Relaxed structures from a DFT study of a regular C-C bond near the interface of SiO2 on the polar faces of 4H-SiC (model 4)

They can include metastable forms and reference structures, such as a clean host or a free molecule. Learned potentials proposed many of the starting structures, and made any amorphous part.

A reaction's end (C92H11NO62Si118), relaxed in r2SCAN:
284
Lattice="11.0972 0 0 -0.4268 11.089 0 -0.2095 -0.4619 25.8273" pbc="T T T"
C 8.887 4.112 0.648
C 10.214 9.209 0.554
C 1.647 0.386 0.707
C 9.739 1.116 0.716
C 6.715 1.912 0.685
C 0.765 3.323 0.706
C 7.178 9.959 0.688
C 4.182 10.659 0.739
C 3.77 2.568 0.825
C 5.922 4.711 0.809
C 2.947 5.526 0.774
C -0.044 6.272 0.757
C 8.045 7.026 0.791
C 5.071 7.73 0.822
C 2.184 8.553 0.759
Si 6.316 0.147 1.256
Si 0.352 1.601 1.34
Si 8.452 2.364 1.298
Si 10.596 4.562 1.34
Si 1.68 6.78 1.3
Si 9.769 7.514 1.306
Si 0.806 9.74 1.307
Si 8.921 10.453 1.259
Si 3.35 0.835 1.373
Si 2.48 3.81 1.352
Si 7.628 5.298 1.372
Si 4.644 6 1.36
Si 6.77 8.232 1.381
Si 5.446 3.05 1.513
Si 3.842 8.964 1.511
C 6.347 0.122 3.194
C 0.361 1.592 3.229
C 8.469 2.342 3.21
C 10.601 4.55 3.233
C 1.66 6.783 3.215
C 9.763 7.517 3.214
C 0.794 9.718 3.211
C 8.91 10.455 3.181
C 3.353 0.839 3.262
C 5.475 3.053 3.346
C 2.488 3.806 3.251
C 7.623 5.287 3.261
C 4.653 6.011 3.261
C 6.773 8.25 3.264
C 3.807 8.979 3.344
Si 9.748 1.097 3.838
Si -0.055 6.284 3.843
Si 10.181 9.232 3.846
Si 7.199 9.979 3.845
Si 1.64 0.355 3.862
Si 6.777 1.826 3.883
Si 3.757 2.566 3.907
Si 0.781 3.317 3.865
Si 8.901 4.055 3.87
Si 5.922 4.792 3.908
Si 2.929 5.535 3.861
Si 8.059 7.018 3.87
Si 5.082 7.736 3.911
Si 2.073 8.491 3.879
Si 4.226 10.719 3.891
C 9.745 1.096 5.737
C 0.78 3.313 5.75
C 2.924 5.534 5.747
C -0.064 6.276 5.736
C 10.177 9.235 5.738
C 7.194 9.977 5.743
C 1.639 0.357 5.75
C 6.773 1.83 5.771
C 3.769 2.569 5.779
C 8.899 4.049 5.758
C 5.919 4.791 5.781
C 8.049 7.012 5.757
C 5.069 7.746 5.783
C 2.066 8.494 5.76
C 4.217 10.716 5.772
Si 8.048 0.602 6.399
Si 5.063 1.344 6.41
Si 2.059 2.086 6.391
Si 10.174 2.817 6.391
Si 7.198 3.556 6.406
Si 4.203 4.299 6.389
Si 1.213 5.04 6.371
Si 9.327 5.776 6.381
Si 6.342 6.515 6.405
Si 3.351 7.257 6.388
Si 0.356 8 6.38
Si 8.469 8.742 6.379
Si 5.492 9.48 6.402
Si 2.501 10.221 6.388
Si 10.6 10.959 6.377
C 11.025 -0.124 8.271
C 8.04 0.602 8.296
C 5.06 1.339 8.303
C 2.06 2.094 8.276
C 10.171 2.814 8.295
C 7.196 3.555 8.303
C 4.204 4.292 8.269
C 1.211 5.038 8.256
C 9.318 5.774 8.273
C 6.326 6.514 8.289
C 3.348 7.254 8.274
C 0.352 8 8.273
C 8.46 8.741 8.273
C 5.486 9.479 8.303
C 2.498 10.221 8.279
Si 1.642 0.372 8.889
Si 9.739 1.089 8.931
Si 6.764 1.833 8.938
Si 3.773 2.572 8.899
Si 0.78 3.326 8.911
Si 8.904 4.053 8.929
Si 5.904 4.784 8.91
Si 2.922 5.519 8.879
Si -0.069 6.263 8.882
Si 8.03 7.008 8.889
Si 5.049 7.752 8.916
Si 2.069 8.489 8.887
Si 10.166 9.243 8.887
Si 7.194 9.972 8.933
Si 4.201 10.703 8.938
C 2.923 5.503 10.746
C 1.643 0.383 10.758
C 9.726 1.086 10.836
C 6.759 1.835 10.834
C 3.772 2.563 10.773
C 0.775 3.333 10.806
C 8.905 4.059 10.834
C 5.894 4.777 10.794
C -0.066 6.261 10.756
C 8.021 7.006 10.759
C 5.043 7.753 10.81
C 2.066 8.482 10.761
C 10.167 9.247 10.763
C 7.191 9.975 10.836
C 4.195 10.696 10.847
Si 9.746 7.504 11.325
Si 0.793 9.741 11.345
Si 3.344 0.867 11.444
Si 0.345 1.6 11.401
Si 5.451 3.051 11.447
Si 2.505 3.778 11.416
Si 7.595 5.281 11.416
Si 4.609 6.017 11.397
Si 1.652 6.737 11.354
Si 6.76 8.246 11.429
Si 6.335 0.113 11.485
Si 8.46 2.342 11.48
Si 10.61 4.574 11.49
Si 3.743 8.963 11.473
Si 8.898 10.438 11.506
C 9.739 7.501 13.142
C 1.686 6.681 13.2
C 0.83 9.78 13.18
C 0.316 1.606 13.255
C 2.613 3.657 13.319
C 7.556 5.271 13.301
C 4.588 6.02 13.271
C 6.767 8.242 13.322
C 6.332 0.117 13.393
C 3.369 1.011 13.377
C 8.431 2.361 13.398
C 5.292 3.006 13.364
C 3.719 8.958 13.434
C 10.636 4.597 13.499
C 8.906 10.409 13.529
C 3.755 2.57 13.79
Si 8.088 7.011 13.82
Si 1.612 0.396 13.853
Si 5.801 4.767 13.9
Si 2.921 5.446 13.886
Si -0.011 6.469 13.936
Si 5.075 7.703 13.926
Si 1.89 8.415 13.919
Si 10.337 9.097 13.933
Si 9.732 1.111 13.973
Si 6.705 1.865 14.017
Si 0.842 3.269 13.958
Si 8.851 4.109 14.023
Si 4.173 10.726 13.973
Si 7.133 9.936 14.066
H 3.738 2.565 14.882
C 0.369 8.01 15.149
O 8.427 6.983 15.432
O 1.276 0.337 15.481
O 5.652 4.904 15.531
O 2.817 5.403 15.524
O 5.37 7.514 15.543
O 9.924 1.253 15.614
O 6.905 1.964 15.648
O 0.844 2.973 15.599
O 4.26 10.511 15.601
O 8.611 4.355 15.654
O 6.811 9.879 15.712
Si 0.341 1.513 16.15
H 0.369 8.073 16.23
H 2.912 0.614 16.546
Si 8.458 5.754 16.494
Si 5.613 6.217 16.504
Si 5.477 10.189 16.62
N 3.393 1.461 16.806
Si 2.908 5.508 17.132
Si 6.75 1.878 17.252
H 2.743 2.034 17.325
O 7.044 6.032 17.299
H 4.112 1.17 17.447
O 9.784 5.769 17.409
O 6.177 0.402 17.542
O 1.45 6.111 17.534
O 4.308 6.295 17.469
O 0.458 1.448 17.736
O 5.672 2.985 17.71
O 4.925 9.189 17.795
O 3.229 4.156 17.976
O 8.069 1.947 18.217
Si -0.016 6.232 18.239
O -0.328 7.791 18.583
Si 4.533 3.517 18.723
Si 0.236 0.901 19.235
O 10.507 10.405 19.187
Si 4.609 9.637 19.334
O 3.964 -0.24 19.461
O 3.857 2.333 19.553
O 0.062 5.264 19.557
Si 0 8.971 19.64
Si 8.518 1.972 19.792
O 5.389 4.423 19.773
O 1.602 9.042 19.78
O 10.142 1.812 19.86
O 5.982 10.043 20.021
O 1.63 1.008 20.054
Si 3.244 1.006 20.191
O 2.266 6.5 20.233
O 4.048 8.397 20.22
O 7.913 3.385 20.36
Si 2.545 8.048 20.642
O 7.993 0.775 20.769
Si 1.107 5.476 20.758
Si 6.457 3.906 20.894
O 8.267 9.274 20.942
O -0.502 8.492 21.105
Si 7.093 10.359 21.106
O 1.84 4.175 21.393
O 5.822 2.597 21.6
O 8.594 6.75 21.737
O 3.648 1.084 21.77
Si 9.168 8.262 21.807
O 6.583 5.12 21.944
O 0.415 6.186 22.039
O 2.159 8.224 22.222
Si 4.584 2.165 22.523
O 6.572 10.077 22.618
Si 7.525 6.112 22.783
Si 2.46 4.38 22.899
O 3.801 3.516 22.956
Si 1.404 7.031 23.043
O 2.629 5.958 23.31
O 6.658 7.381 23.395
O 9.191 8.569 23.412
Si 6.261 8.948 23.744
O 5.213 1.538 23.888
O 8.285 5.192 23.922
O 7.658 2.561 24.045
O 4.652 9.03 23.95
O 2.978 -0.35 24.14
O 1.014 1.432 24.105
O 10.128 3.238 24.093
O 1.473 3.931 24.072
O -0.013 10.061 24.073
O 0.334 7.468 24.18
Si 10.38 8.682 24.52
Si 8.667 3.729 24.587
Si 1.482 0.002 24.679
Si 0.484 2.843 24.687
Si 6.279 2.278 24.861
Si 3.474 9.621 24.874
O 7.049 9.473 25.061
O 5.744 3.836 25.217
O 2.46 8.323 25.196
H 9.533 0.663 25.443
H 2.775 5.074 25.511
H -0.259 5.792 25.49
H 7.795 6.566 25.528
H 3.626 2.117 25.559
H 4.804 7.273 25.557

A reaction's end (C92H11NO62Si118), relaxed in r2SCAN:
284
Lattice="11.0972 0 0 -0.4268 11.089 0 -0.2095 -0.4619 25.8273" pbc="T T T"
C 8.886 4.112 0.648
C 10.214 9.207 0.556
C 1.646 0.386 0.71
C 9.739 1.116 0.719
C 6.713 1.91 0.688
C 0.764 3.322 0.71
C 7.176 9.957 0.689
C 4.181 10.659 0.741
C 3.769 2.568 0.829
C 5.921 4.709 0.81
C 2.946 5.527 0.778
C -0.043 6.271 0.761
C 8.046 7.025 0.791
C 5.071 7.73 0.825
C 2.182 8.553 0.765
Si 6.315 0.145 1.258
Si 0.352 1.601 1.344
Si 8.451 2.364 1.299
Si 10.596 4.561 1.343
Si 1.68 6.781 1.306
Si 9.77 7.513 1.309
Si 0.805 9.74 1.312
Si 8.921 10.452 1.26
Si 3.349 0.835 1.376
Si 2.48 3.81 1.357
Si 7.628 5.297 1.372
Si 4.644 6 1.363
Si 6.77 8.231 1.383
Si 5.445 3.05 1.516
Si 3.842 8.965 1.514
C 6.348 0.123 3.196
C 0.365 1.593 3.234
C 8.471 2.343 3.212
C 10.605 4.551 3.236
C 1.664 6.785 3.221
C 9.767 7.518 3.216
C 0.797 9.721 3.216
C 8.913 10.456 3.182
C 3.355 0.842 3.266
C 5.477 3.055 3.349
C 2.491 3.808 3.256
C 7.625 5.288 3.262
C 4.655 6.013 3.264
C 6.775 8.25 3.265
C 3.81 8.982 3.347
Si 9.752 1.099 3.839
Si -0.051 6.285 3.848
Si 10.185 9.234 3.848
Si 7.201 9.98 3.845
Si 1.644 0.358 3.868
Si 6.779 1.828 3.885
Si 3.76 2.569 3.913
Si 0.785 3.319 3.871
Si 8.905 4.056 3.871
Si 5.925 4.794 3.91
Si 2.933 5.537 3.867
Si 8.063 7.019 3.87
Si 5.084 7.739 3.914
Si 2.077 8.493 3.885
Si 4.229 10.722 3.896
C 9.753 1.099 5.737
C -0.056 6.278 5.741
C 10.184 9.239 5.74
C 7.197 9.98 5.742
C 1.648 0.362 5.758
C 6.778 1.833 5.773
C 3.775 2.574 5.787
C 0.789 3.315 5.758
C 8.907 4.052 5.758
C 5.924 4.796 5.784
C 2.93 5.537 5.755
C 8.057 7.017 5.755
C 5.071 7.752 5.786
C 2.072 8.497 5.767
C 4.221 10.721 5.778
Si 8.056 0.604 6.395
Si 5.068 1.349 6.418
Si 2.069 2.091 6.405
Si 10.183 2.82 6.395
Si 7.206 3.56 6.403
Si 4.209 4.302 6.397
Si 1.22 5.041 6.38
Si 9.334 5.78 6.381
Si 6.348 6.524 6.401
Si 3.356 7.258 6.397
Si 0.363 8.004 6.384
Si 8.475 8.748 6.377
Si 5.496 9.486 6.407
Si 2.507 10.224 6.397
Si 10.608 10.963 6.379
C -0.059 -0.118 8.271
C 8.055 0.603 8.286
C 5.069 1.346 8.316
C 2.077 2.1 8.297
C 10.184 2.818 8.3
C 7.207 3.562 8.296
C 4.215 4.297 8.281
C 1.22 5.039 8.268
C 9.327 5.781 8.273
C 6.336 6.531 8.278
C 3.353 7.253 8.288
C 0.36 8.005 8.277
C 8.468 8.751 8.269
C 5.49 9.488 8.309
C 2.507 10.224 8.29
Si 1.652 0.376 8.901
Si 9.751 1.091 8.929
Si 6.786 1.834 8.925
Si 3.79 2.581 8.932
Si 0.791 3.328 8.929
Si 8.914 4.058 8.925
Si 5.921 4.804 8.893
Si 2.929 5.515 8.901
Si -0.059 6.268 8.886
Si 8.04 7.022 8.881
Si 5.055 7.761 8.921
Si 2.076 8.492 8.899
Si 10.174 9.251 8.884
Si 7.2 9.98 8.934
Si 4.206 10.712 8.953
C 8.034 7.03 10.746
C 1.653 0.387 10.771
C 9.741 1.083 10.831
C 6.8 1.833 10.805
C 3.817 2.579 10.831
C 0.789 3.33 10.83
C 8.918 4.066 10.828
C 5.925 4.815 10.759
C 2.929 5.491 10.778
C -0.056 6.268 10.76
C 5.045 7.763 10.815
C 2.072 8.484 10.777
C 10.172 9.256 10.758
C 7.191 9.986 10.838
C 4.197 10.71 10.869
Si 9.756 7.517 11.319
Si 0.793 9.742 11.35
Si 0.348 1.593 11.416
Si 5.555 3.091 11.402
Si 7.622 5.312 11.397
Si 4.621 6.022 11.398
Si 1.662 6.737 11.371
Si 6.763 8.258 11.429
Si 6.339 0.133 11.493
Si 3.346 0.88 11.477
Si 8.491 2.342 11.478
Si 2.517 3.76 11.477
Si 10.615 4.583 11.487
Si 3.748 8.974 11.49
Si 8.898 10.441 11.505
C 9.748 7.512 13.133
C 1.693 6.667 13.218
C 0.786 9.731 13.187
C 0.31 1.582 13.273
C 5.699 3.149 13.253
C 7.617 5.346 13.277
C 4.595 6.016 13.272
C 6.76 8.254 13.323
C 6.318 0.155 13.405
C 3.256 0.918 13.395
C 8.51 2.359 13.398
C 2.494 3.642 13.414
H 4.698 2.863 13.492
C 10.593 4.628 13.483
C 3.716 8.973 13.456
C 8.888 10.4 13.525
Si 8.111 7.051 13.817
Si 1.551 0.309 13.867
Si 5.918 4.861 13.864
Si 2.925 5.428 13.912
Si -0.017 6.475 13.935
Si 5.066 7.711 13.931
Si 1.883 8.404 13.937
Si 10.312 9.081 13.942
Si 9.745 1.083 13.985
Si 6.814 1.884 14.027
Si 0.712 3.296 13.974
Si 8.849 4.134 14.008
Si 4.147 10.759 14.008
Si 7.105 9.95 14.066
C 3.075 2.309 14.197
H 2.223 2.095 14.811
C 0.351 8.002 15.163
N 4.071 2.405 15.283
O 8.435 7.013 15.434
O 1.344 0.381 15.526
H 4.378 3.344 15.492
O 5.704 4.937 15.503
O 2.846 5.437 15.547
O 9.927 1.134 15.637
O 0.653 3.01 15.628
O 8.603 4.38 15.635
O 5.348 7.52 15.552
O 4.195 10.571 15.641
O 7.032 1.953 15.657
O 6.752 9.88 15.702
H 3.641 2.046 16.128
Si 0.317 1.494 16.183
H 0.353 8.05 16.245
Si 8.468 5.773 16.485
Si 5.628 6.231 16.51
Si 5.43 10.207 16.626
Si 6.752 1.864 17.239
Si 2.917 5.516 17.155
O 7.06 6.051 17.302
O 9.8 5.76 17.392
O 6.17 0.402 17.549
O 4.336 6.269 17.497
O 5.611 2.95 17.614
O 1.462 6.123 17.556
O 0.486 1.44 17.764
O 4.906 9.18 17.79
O 3.217 4.121 17.93
O 8.037 1.968 18.241
Si -0.016 6.223 18.243
O -0.352 7.774 18.593
Si 4.509 3.46 18.679
O 10.493 10.389 19.189
Si 0.228 0.883 19.252
Si 4.59 9.615 19.331
O 3.924 -0.286 19.456
O 3.815 2.257 19.453
O 0.057 5.245 19.554
Si -0.015 8.956 19.646
O 5.38 4.349 19.732
Si 8.505 1.966 19.808
O 1.587 9.009 19.776
O 10.127 1.794 19.865
O 5.958 10.033 20.025
O 1.606 0.972 20.095
Si 3.224 0.97 20.179
O 2.264 6.471 20.24
O 4.042 8.365 20.213
O 7.916 3.381 20.387
Si 2.538 8.023 20.639
O 7.974 0.765 20.773
Si 1.096 5.455 20.761
Si 6.444 3.89 20.882
O 8.25 9.265 20.944
O 10.582 8.486 21.114
Si 7.073 10.348 21.107
O 1.826 4.153 21.399
O 5.812 2.587 21.596
O 3.651 1.083 21.75
O 8.579 6.743 21.737
Si 9.153 8.255 21.811
O 6.551 5.126 21.912
O 0.404 6.171 22.038
O 2.15 8.21 22.218
Si 4.578 2.155 22.522
O 6.558 10.069 22.62
Si 7.5 6.102 22.77
Si 2.452 4.367 22.902
O 3.795 3.506 22.955
Si 1.394 7.019 23.039
O 2.62 5.947 23.307
O 6.641 7.372 23.39
O 9.182 8.561 23.417
Si 6.25 8.94 23.745
O 5.207 1.532 23.888
O 8.255 5.176 23.907
O 7.654 2.549 24.048
O 4.641 9.024 23.953
O 2.972 -0.35 24.141
O 1.001 1.427 24.108
O 10.123 3.242 24.094
O 1.473 3.922 24.081
O -0.017 10.054 24.075
O 0.328 7.461 24.177
Si 10.375 8.676 24.52
Si 8.658 3.724 24.585
Si 1.476 -0.001 24.681
Si 0.477 2.84 24.692
Si 6.273 2.271 24.863
Si 3.467 9.62 24.877
O 7.041 9.463 25.062
O 5.741 3.831 25.218
O 2.452 8.324 25.201
H 9.535 0.664 25.446
H 2.773 5.075 25.515
H -0.256 5.792 25.494
H 7.798 6.565 25.528
H 3.624 2.118 25.562
H 4.801 7.273 25.56

A reaction's end (C92H11NO62Si118), relaxed in HSE06:
284
Lattice="11.0972 0 0 -0.4268 11.089 0 -0.2095 -0.4619 25.8273" pbc="T T T"
C 10.215 9.207 0.567
C 1.646 0.387 0.729
C 9.737 1.118 0.732
C 6.711 1.914 0.7
C 0.763 3.325 0.724
C 8.885 4.116 0.666
C 7.176 9.958 0.686
C 3.769 2.568 0.845
C 5.921 4.71 0.821
C 2.945 5.528 0.793
C -0.043 6.276 0.776
C 8.045 7.026 0.81
C 5.069 7.731 0.842
C 2.185 8.557 0.772
C 4.181 10.659 0.762
Si 6.317 0.147 1.269
Si 8.45 2.367 1.311
Si 1.681 6.785 1.32
Si 9.769 7.515 1.324
Si 0.805 9.739 1.324
Si 8.919 10.452 1.268
Si 3.349 0.835 1.392
Si 0.35 1.603 1.357
Si 2.479 3.811 1.37
Si 10.595 4.565 1.355
Si 7.625 5.299 1.391
Si 4.644 5.999 1.377
Si 6.769 8.235 1.396
Si 5.445 3.052 1.531
Si 3.841 8.965 1.532
C 6.348 0.122 3.203
C 0.361 1.592 3.243
C 8.467 2.343 3.221
C 10.6 4.551 3.245
C 1.66 6.785 3.23
C 9.762 7.518 3.228
C 0.792 9.718 3.224
C 8.909 10.454 3.189
C 3.352 0.839 3.277
C 2.487 3.806 3.265
C 7.622 5.287 3.276
C 4.653 6.01 3.275
C 6.773 8.251 3.276
C 5.474 3.053 3.362
C 3.807 8.979 3.362
Si 9.746 1.097 3.845
Si 1.638 0.355 3.872
Si 6.777 1.826 3.892
Si 3.756 2.567 3.918
Si 0.78 3.318 3.875
Si 8.901 4.055 3.88
Si 5.922 4.791 3.92
Si 2.929 5.535 3.871
Si -0.056 6.285 3.853
Si 8.059 7.019 3.879
Si 5.083 7.735 3.922
Si 2.072 8.492 3.891
Si 10.18 9.233 3.855
Si 7.199 9.98 3.854
Si 4.227 10.72 3.901
C 9.744 1.095 5.742
C -0.064 6.276 5.743
C 10.176 9.235 5.745
C 7.194 9.978 5.749
C 1.639 0.357 5.757
C 6.773 1.829 5.777
C 3.769 2.569 5.787
C 0.779 3.312 5.756
C 8.899 4.048 5.764
C 5.92 4.791 5.79
C 2.924 5.534 5.754
C 8.049 7.012 5.764
C 5.069 7.746 5.791
C 2.065 8.494 5.768
C 4.218 10.717 5.779
Si 8.048 0.602 6.403
Si 5.063 1.343 6.415
Si 2.059 2.087 6.395
Si 10.174 2.816 6.396
Si 7.198 3.555 6.411
Si 4.203 4.299 6.393
Si 1.213 5.039 6.374
Si 9.327 5.775 6.384
Si 6.342 6.515 6.41
Si 3.352 7.257 6.391
Si 0.356 8 6.383
Si 8.468 8.742 6.382
Si 5.493 9.479 6.407
Si 2.502 10.221 6.392
Si 10.599 10.96 6.381
C 11.026 -0.123 8.271
C 8.041 0.602 8.297
C 5.061 1.337 8.305
C 2.061 2.095 8.277
C 10.172 2.813 8.296
C 7.197 3.554 8.305
C 4.205 4.291 8.27
C 1.212 5.037 8.256
C 9.318 5.772 8.273
C 6.326 6.512 8.29
C 3.349 7.253 8.274
C 0.352 8 8.273
C 8.46 8.74 8.273
C 5.487 9.478 8.304
C 2.5 10.221 8.28
Si 1.643 0.372 8.885
Si 9.739 1.088 8.93
Si 6.765 1.833 8.937
Si 3.774 2.571 8.896
Si 0.78 3.326 8.909
Si 8.905 4.052 8.928
Si 5.904 4.782 8.908
Si 2.923 5.517 8.875
Si -0.068 6.261 8.878
Si 8.031 7.007 8.885
Si 5.049 7.752 8.914
Si 2.07 8.488 8.883
Si 10.166 9.243 8.883
Si 7.194 9.972 8.932
Si 4.202 10.702 8.937
C 2.925 5.5 10.74
C -0.065 6.259 10.748
C 1.645 0.383 10.751
C 9.726 1.084 10.832
C 6.76 1.834 10.831
C 3.774 2.562 10.766
C 0.776 3.333 10.802
C 8.907 4.058 10.829
C 5.895 4.774 10.789
C 8.021 7.005 10.751
C 5.043 7.752 10.805
C 2.067 8.48 10.754
C 10.167 9.247 10.755
C 7.192 9.974 10.832
C 4.197 10.694 10.843
Si 1.654 6.735 11.342
Si 9.747 7.503 11.31
Si 0.794 9.74 11.331
Si 3.346 0.866 11.435
Si 0.346 1.599 11.39
Si 5.452 3.049 11.441
Si 2.507 3.776 11.409
Si 7.597 5.28 11.406
Si 4.61 6.015 11.388
Si 6.761 8.245 11.42
Si 6.336 0.112 11.479
Si 8.461 2.341 11.474
Si 10.612 4.574 11.485
Si 3.743 8.961 11.466
Si 8.899 10.436 11.502
C 9.74 7.5 13.123
C 0.317 1.604 13.242
C 1.69 6.676 13.184
C 0.832 9.782 13.163
C 2.621 3.647 13.31
C 7.557 5.269 13.288
C 4.588 6.018 13.259
C 6.768 8.241 13.309
C 6.334 0.116 13.384
C 3.374 1.017 13.364
C 8.433 2.361 13.389
C 5.285 3.001 13.355
C 3.715 8.955 13.423
C 10.641 4.6 13.485
C 8.909 10.403 13.516
Si 1.616 0.398 13.835
C 3.757 2.565 13.771
Si 8.09 7.009 13.802
Si 0.843 3.266 13.942
Si 5.803 4.765 13.883
Si 2.923 5.439 13.872
Si -0.009 6.471 13.912
Si 5.075 7.701 13.908
Si 1.888 8.411 13.895
Si 10.341 9.094 13.911
Si 9.735 1.106 13.957
Si 6.706 1.865 14.007
Si 8.856 4.112 14.008
Si 4.173 10.725 13.957
Si 7.132 9.933 14.054
H 3.74 2.556 14.863
C 0.371 8.008 15.12
O 8.44 6.985 15.41
O 1.283 0.337 15.461
O 5.658 4.907 15.511
O 2.817 5.4 15.509
O 5.374 7.513 15.522
O 9.929 1.239 15.596
O 6.911 1.964 15.637
O 0.837 2.966 15.58
O 8.624 4.364 15.636
O 4.259 10.505 15.583
O 6.805 9.874 15.696
Si 0.342 1.506 16.13
H 0.375 8.072 16.201
H 2.905 0.64 16.512
Si 8.468 5.761 16.473
Si 5.62 6.218 16.479
Si 5.473 10.186 16.604
N 3.398 1.476 16.776
Si 2.918 5.505 17.115
Si 6.752 1.871 17.239
H 2.757 2.067 17.284
O 7.052 6.039 17.27
H 4.108 1.176 17.422
O 9.791 5.777 17.393
O 4.315 6.296 17.442
O 6.177 0.398 17.521
O 1.459 6.101 17.524
O 0.456 1.439 17.716
O 5.676 2.977 17.697
O 4.918 9.2 17.788
O 3.249 4.161 17.962
O 8.059 1.935 18.216
Si -0.008 6.231 18.224
O -0.313 7.79 18.565
Si 4.545 3.514 18.711
Si 0.24 0.895 19.216
O 10.518 10.401 19.171
Si 4.605 9.639 19.33
O 3.967 -0.236 19.471
O 3.859 2.336 19.539
O 0.062 5.271 19.545
Si 0 8.967 19.628
O 10.136 1.791 19.843
Si 8.514 1.957 19.787
O 5.407 4.414 19.758
O 1.598 9.036 19.782
O 1.632 1.014 20.035
O 5.978 10.028 20.024
Si 3.245 1.016 20.187
O 2.262 6.495 20.237
O 4.04 8.395 20.207
O 7.917 3.371 20.357
Si 2.542 8.043 20.639
O 7.983 0.766 20.766
Si 1.096 5.48 20.754
Si 6.468 3.906 20.885
O 8.259 9.277 20.957
O 10.581 8.492 21.087
Si 7.081 10.354 21.113
O 1.812 4.177 21.399
O 5.824 2.611 21.602
O 3.646 1.11 21.765
O 8.594 6.758 21.754
Si 9.167 8.268 21.812
O 6.597 5.127 21.927
O 0.401 6.194 22.028
O 2.157 8.216 22.217
Si 4.583 2.187 22.521
O 6.555 10.068 22.623
Si 7.521 6.115 22.788
O 3.798 3.539 22.936
Si 2.443 4.378 22.898
Si 1.391 7.03 23.032
O 2.603 5.953 23.312
O 6.652 7.381 23.4
O 9.204 8.577 23.415
Si 6.251 8.945 23.754
O 5.206 1.573 23.892
O 8.267 5.191 23.932
O 4.646 9.029 23.976
O 0.988 1.422 24.131
O 7.657 2.565 24.071
O 10.126 3.255 24.115
O 1.484 3.905 24.08
O -0.005 10.056 24.095
O 2.976 -0.348 24.169
O 0.337 7.468 24.179
Si 10.385 8.68 24.529
Si 8.662 3.736 24.605
Si 1.479 0.001 24.703
Si 0.478 2.841 24.705
Si 6.274 2.289 24.878
Si 3.469 9.62 24.901
O 7.037 9.459 25.075
O 5.746 3.841 25.248
O 2.454 8.329 25.23
H 9.534 0.668 25.461
H 2.767 5.074 25.53
H -0.255 5.802 25.509
H 7.796 6.558 25.548
H 3.629 2.115 25.58
H 4.799 7.278 25.578
